Relaxed crystal structures

TiMn2Be (Fm-3m), relaxed in r2SCAN:
{"group": "Fm-3m", "cell": {"a": 5.805}, "sites": [["Mn", "8c", 0.25, 0.25, 0.25], ["Ti", "4a", 0, 0, 0], ["Be", "4b", 0.5, 0.5, 0.5]]}

TiCo3 (Fm-3m), relaxed in r2SCAN:
{"group": "Fm-3m", "cell": {"a": 5.783}, "sites": [["Co", "8c", 0.25, 0.25, 0.25], ["Ti", "4a", 0, 0, 0], ["Co", "4b", 0.5, 0.5, 0.5]]}
